Relaxed structures from a DFT study of the aqueous cleavage of the Si-N bond of Si(NH2)3-NH2 (a cluster model of silicon nitride) by HF with HCl; 3 further explicit waters, its parts already together

They can include metastable forms and fragments. Learned potentials proposed many of the starting structures.

The reactants' complex (1 Cl, 1 F, 16 H, 4 N, 3 O and 1 Si atoms, singlet), relaxed in B3LYP-D4 in a continuum of water:
26
pbc="F F F"
N -0.7 -0.378 -1.187
Si -0.316 -1.615 0.08
N -1.62 -2.233 0.922
N 0.551 -0.567 1.276
N 0.614 -2.764 -0.701
F 2.176 1.179 0.228
Cl -1.944 0.587 2.878
O -1.747 1.894 0.014
O 0.631 3.261 0.085
O 1.766 0.468 -2.229
H 0.165 -0.049 -1.695
H -1.152 0.49 -0.777
H 0.765 3.804 0.876
H -2.2 -2.986 0.56
H -0.142 -0.049 1.871
H 1.227 0.155 0.848
H 1.206 -2.55 -1.501
H -0.927 2.446 0.073
H -1.898 1.576 0.934
H -1.344 -0.748 -1.899
H 0.843 -3.66 -0.275
H 1.724 1.248 -2.802
H 1.108 -1.138 1.926
H 1.266 2.497 0.177
H -2.08 -1.679 1.648
H 2.029 0.811 -1.329

The products' complex (1 Cl, 1 F, 16 H, 4 N, 3 O and 1 Si atoms, singlet), relaxed in B3LYP-D4 in a continuum of water:
26
pbc="F F F"
N 2.116 0.304 1.298
Si 0.712 -1.081 0.818
N 1.405 -2.105 2.01
N 1.238 -0.941 -0.851
N -0.119 1.371 -1.907
F -0.477 -2.237 0.424
Cl 0.28 3.039 0.813
O -3.033 -0.253 0.422
O -2.869 0.685 -2.131
O -0.48 0.028 1.259
H 2.161 0.45 2.312
H 1.909 1.229 0.896
H -0.264 0.987 1.238
H 1.085 -3.06 2.132
H 2.215 -0.716 -1.038
H 0.964 -1.715 -1.455
H 0.292 1.74 -2.769
H 0.396 0.498 -1.597
H -2.99 0.315 -1.218
H 3.061 0.042 1.001
H -0.034 2.074 -1.145
H -2.098 -0.173 0.752
H -1.127 1.142 -2.062
H -3.039 -0.058 -2.73
H 2.245 -1.906 2.543
H -3.551 0.342 0.984

An intermediate (1 Cl, 1 F, 16 H, 4 N, 3 O and 1 Si atoms, singlet), relaxed in B3LYP-D4 in a continuum of water:
26
pbc="F F F"
N -0.032 1.575 -1.61
Si 0.734 -0.005 -0.78
N 1.623 -0.404 -2.177
N 1.251 0.935 0.581
N 1.264 -1.646 0.119
F -0.822 -0.575 -0.695
Cl -0.495 -2.154 2.881
O -2.117 -2.949 0.296
O -2.242 2.203 0.221
O -0.972 0.957 2.353
H -0.786 1.958 -1.007
H -0.469 1.361 -2.513
H -1.019 0.002 2.582
H 2.257 -1.195 -2.236
H -0.162 0.997 1.783
H 1.97 0.558 1.197
H 1.03 -2.474 -0.439
H 2.27 -1.702 0.31
H -1.811 -2.213 -0.259
H 0.643 2.327 -1.782
H 0.776 -1.769 1.028
H -1.914 1.744 1.031
H 1.418 1.933 0.454
H -2.422 3.111 0.503
H 1.691 0.198 -2.992
H -1.664 -2.776 1.153

An intermediate (1 Cl, 1 F, 16 H, 4 N, 3 O and 1 Si atoms, singlet), relaxed in B3LYP-D4 in a continuum of water:
26
pbc="F F F"
N -1.873 1.038 -1.912
Si -0.699 -0.219 -0.949
N 0.552 -1.446 -0.156
N -1.939 -1.39 -0.947
N -0.35 1.001 0.228
F 0.289 -0.14 -2.273
Cl 1.266 0.488 3.291
O 2.031 2.257 -0.689
O -0.314 -2.102 2.577
O 3.029 0.003 0.694
H -2.716 1.296 -1.387
H -1.388 1.913 -2.136
H 2.572 0.146 1.554
H 0.718 -2.261 -0.754
H -2.887 -1.222 -1.272
H -1.844 -2.307 -0.519
H -1.022 1.754 0.372
H 0.053 0.742 1.134
H 2.822 0.818 0.186
H -2.192 0.651 -2.806
H 1.146 1.911 -0.396
H 2.165 3.07 -0.178
H 0.141 -1.283 2.895
H -1.259 -1.906 2.665
H 1.475 -1.01 0.016
H 0.224 -1.801 0.762
